Relaxed crystal structures

YNiSi2 (Cmcm), relaxed in r2SCAN:
{"group": "Cmcm", "cell": {"a": 3.812, "b": 10.915, "c": 6.311}, "sites": [["Y", "4c", 0, 0.4331, 0.25], ["Ni", "4c", 0, 0.703, 0.25], ["Si", "8f", 0, 0.165, 0.0519]]}
